Relaxed structures from a DFT study of the etch step (*Ge)2(*SiF)GeF + F(g) → (*Ge)(*SiF)GeF2 + *Ge• (F• breaking the Ge-Ge back bond) on Si0.5Ge0.5(100)-(2×1), with one F on each dimer atom

They can include metastable forms and reference structures, such as a clean host or a free molecule. Learned potentials proposed many of the starting structures, and made any amorphous part.

A slab (F9Ge28H16Si28), relaxed in r2SCAN+rVV10 with the first 32 atoms held:
81
Lattice="11.0667 0 0 0 11.0667 0 0 0 25" pbc="T T F"
H 3.598 0.842 6.015
H 9.121 0.841 6.005
H 4.704 1.916 6.021
H 10.257 1.954 6.036
H 0.807 3.582 6.037
H 6.372 3.599 6.016
H 1.93 4.685 6.029
H 7.483 4.721 6.046
H 9.133 6.326 6.044
H 3.584 6.371 6
H 4.724 7.489 6.036
H 10.237 7.505 6.044
H 0.831 9.102 6.049
H 6.342 9.119 6.042
H 1.928 10.234 6.016
H 7.467 10.225 6.018
Ge 2.767 0 6.959
Ge 8.3 0 6.959
Si 0 2.767 6.959
Ge 5.533 2.767 6.959
Ge 2.767 5.533 6.959
Si 8.3 5.533 6.959
Si 0 8.3 6.959
Si 5.533 8.3 6.959
Si 1.383 1.383 8.343
Ge 6.917 1.383 8.343
Si 4.15 4.15 8.343
Ge 9.683 4.15 8.343
Si 1.383 6.917 8.343
Si 6.917 6.917 8.343
Ge 4.15 9.683 8.343
Ge 9.683 9.683 8.343
Si 2.732 2.807 9.668
Si 0.049 5.519 9.706
Ge 5.543 5.523 9.732
Ge 2.752 8.281 9.742
Si 8.265 8.3 9.682
Si 5.548 11.05 9.72
Ge 11.061 0.045 9.767
Ge 8.321 2.746 9.79
Ge 4.118 1.392 10.993
Ge 9.665 6.906 10.997
Si 1.381 4.134 11.114
Si 6.928 4.146 11.097
Si 1.398 9.701 11.063
Si 9.697 1.402 11.222
Ge 4.165 6.928 11.208
Ge 6.907 9.652 11.151
Ge 5.527 2.75 12.433
Si 8.283 5.546 12.381
Ge 11.065 8.325 12.393
Si 2.791 11.046 12.373
Si 0.042 2.77 12.54
Ge 2.746 5.495 12.601
Si 5.528 8.33 12.643
Ge 8.326 11.041 12.633
Si 1.416 1.282 13.786
Ge 9.699 4.244 13.833
Si 4.182 9.864 13.847
Si 6.953 6.847 13.851
Ge 1.341 6.984 13.934
Si 9.772 9.631 13.927
Ge 6.807 1.349 13.983
Ge 4.199 4.099 13.986
Ge 7.806 3.335 15.104
Si 6.055 5.082 15.147
Ge 8.81 7.763 15.089
Ge 2.327 8.953 15.078
Si 0.498 10.615 15.086
Ge 3.142 2.215 15.152
Si 10.571 6.048 15.157
Si 5.127 0.895 15.696
F 0.142 0.001 16.571
F 2.426 2.794 16.635
F 5.712 5.519 16.637
F 10.917 5.623 16.648
F 5.144 10.654 16.598
F 8.373 2.981 16.708
F 8.325 8.199 16.705
F 2.702 8.494 16.714
F 5.656 1.989 16.758

A slab (F9Ge28H16Si28, net moment 1 μB), relaxed in r2SCAN+rVV10 with the first 32 atoms held:
81
Lattice="11.0667 0 0 0 11.0667 0 0 0 25" pbc="T T F"
H 3.598 0.842 6.015
H 9.121 0.841 6.006
H 4.704 1.916 6.021
H 10.257 1.954 6.036
H 0.807 3.582 6.037
H 6.372 3.599 6.017
H 1.93 4.685 6.029
H 7.483 4.721 6.046
H 9.133 6.326 6.044
H 3.584 6.371 6
H 4.724 7.488 6.036
H 10.237 7.505 6.044
H 0.831 9.102 6.049
H 6.342 9.119 6.042
H 1.928 10.234 6.017
H 7.467 10.225 6.018
Ge 2.767 0 6.959
Ge 8.3 0 6.959
Si 0 2.767 6.959
Ge 5.533 2.767 6.959
Ge 2.767 5.533 6.959
Si 8.3 5.533 6.959
Si 0 8.3 6.959
Si 5.533 8.3 6.959
Si 1.383 1.383 8.343
Ge 6.917 1.383 8.343
Si 4.15 4.15 8.343
Ge 9.683 4.15 8.343
Si 1.383 6.917 8.343
Si 6.917 6.917 8.343
Ge 4.15 9.683 8.343
Ge 9.683 9.683 8.343
Si 2.736 2.8 9.67
Si 0.042 5.518 9.703
Ge 5.536 5.526 9.722
Ge 2.75 8.279 9.742
Si 8.258 8.306 9.691
Si 5.544 11.059 9.719
Ge 0.003 0.036 9.761
Ge 8.329 2.741 9.787
Ge 4.124 1.394 11.014
Ge 9.655 6.897 11.004
Si 1.375 4.128 11.101
Si 6.924 4.149 11.072
Si 1.394 9.692 11.071
Si 9.724 1.402 11.212
Ge 4.161 6.916 11.207
Ge 6.911 9.687 11.161
Ge 5.541 2.783 12.427
Si 8.268 5.514 12.385
Ge 11.048 8.315 12.398
Si 2.766 11.052 12.376
Si 0.056 2.762 12.541
Ge 8.359 0.01 12.632
Ge 2.715 5.486 12.585
Si 5.54 8.314 12.602
Si 1.438 1.301 13.822
Ge 9.683 4.216 13.814
Si 6.973 6.868 13.821
Si 4.11 9.756 13.823
Ge 1.282 6.931 13.941
Si 9.773 9.638 13.932
Ge 6.86 1.418 13.975
Ge 4.178 4.113 13.972
Si 5.017 0.409 15.141
Ge 3.276 2.154 15.133
Ge 8.814 7.763 15.087
Ge 2.254 8.874 15.073
Si 0.5 10.615 15.087
Si 5.915 5.26 15.153
Si 10.522 5.992 15.166
Ge 7.223 3.241 15.605
F 5.423 5.864 16.541
F 8.653 3.31 16.587
F 5.371 10.933 16.591
F 0.146 11.038 16.581
F 2.725 2.538 16.735
F 10.901 5.602 16.657
F 8.286 8.18 16.695
F 2.722 8.497 16.707
F 6.06 2.622 16.783

A slab (F9Ge28H16Si28, net moment 1 μB), relaxed in r2SCAN+rVV10 with the first 32 atoms held:
81
Lattice="11.0667 0 0 0 11.0667 0 0 0 25" pbc="T T F"
H 3.598 0.842 6.015
H 9.121 0.841 6.005
H 4.704 1.916 6.021
H 10.257 1.954 6.036
H 0.807 3.582 6.037
H 6.372 3.599 6.016
H 1.93 4.685 6.029
H 7.483 4.721 6.046
H 9.133 6.326 6.044
H 3.584 6.371 6
H 4.724 7.489 6.036
H 10.237 7.505 6.044
H 0.831 9.102 6.049
H 6.342 9.119 6.042
H 1.928 10.234 6.016
H 7.467 10.225 6.018
Ge 2.767 0 6.959
Ge 8.3 0 6.959
Si 0 2.767 6.959
Ge 5.533 2.767 6.959
Ge 2.767 5.533 6.959
Si 8.3 5.533 6.959
Si 0 8.3 6.959
Si 5.533 8.3 6.959
Si 1.383 1.383 8.343
Ge 6.917 1.383 8.343
Si 4.15 4.15 8.343
Ge 9.683 4.15 8.343
Si 1.383 6.917 8.343
Si 6.917 6.917 8.343
Ge 4.15 9.683 8.343
Ge 9.683 9.683 8.343
Si 2.736 2.8 9.67
Si 0.042 5.518 9.703
Ge 5.535 5.527 9.722
Ge 2.75 8.279 9.741
Si 8.258 8.307 9.691
Si 5.543 11.059 9.718
Ge 0.003 0.036 9.761
Ge 8.329 2.741 9.786
Ge 4.124 1.394 11.014
Ge 9.656 6.899 11.004
Si 1.375 4.129 11.102
Si 6.925 4.15 11.071
Si 1.395 9.693 11.071
Si 9.724 1.402 11.211
Ge 4.161 6.917 11.207
Ge 6.911 9.688 11.16
Ge 5.541 2.784 12.427
Si 8.268 5.516 12.384
Ge 11.049 8.317 12.398
Si 2.766 11.053 12.377
Si 0.057 2.761 12.541
Ge 8.359 0.01 12.631
Ge 2.715 5.487 12.585
Si 5.54 8.316 12.601
Si 1.439 1.302 13.823
Ge 9.687 4.221 13.811
Si 6.973 6.871 13.82
Si 4.11 9.757 13.825
Ge 1.283 6.933 13.942
Si 9.773 9.639 13.932
Ge 6.861 1.419 13.975
Ge 4.178 4.114 13.972
Si 5.018 0.411 15.142
Ge 3.277 2.155 15.134
Ge 8.812 7.766 15.088
Ge 2.255 8.875 15.075
Si 0.5 10.616 15.088
Si 5.914 5.263 15.152
Si 10.522 5.995 15.168
Ge 7.223 3.245 15.603
F 5.424 5.867 16.54
F 8.657 3.316 16.579
F 5.373 10.936 16.592
F 0.146 11.039 16.582
F 2.725 2.54 16.736
F 10.901 5.605 16.659
F 8.285 8.181 16.695
F 2.723 8.498 16.709
F 6.064 2.624 16.783
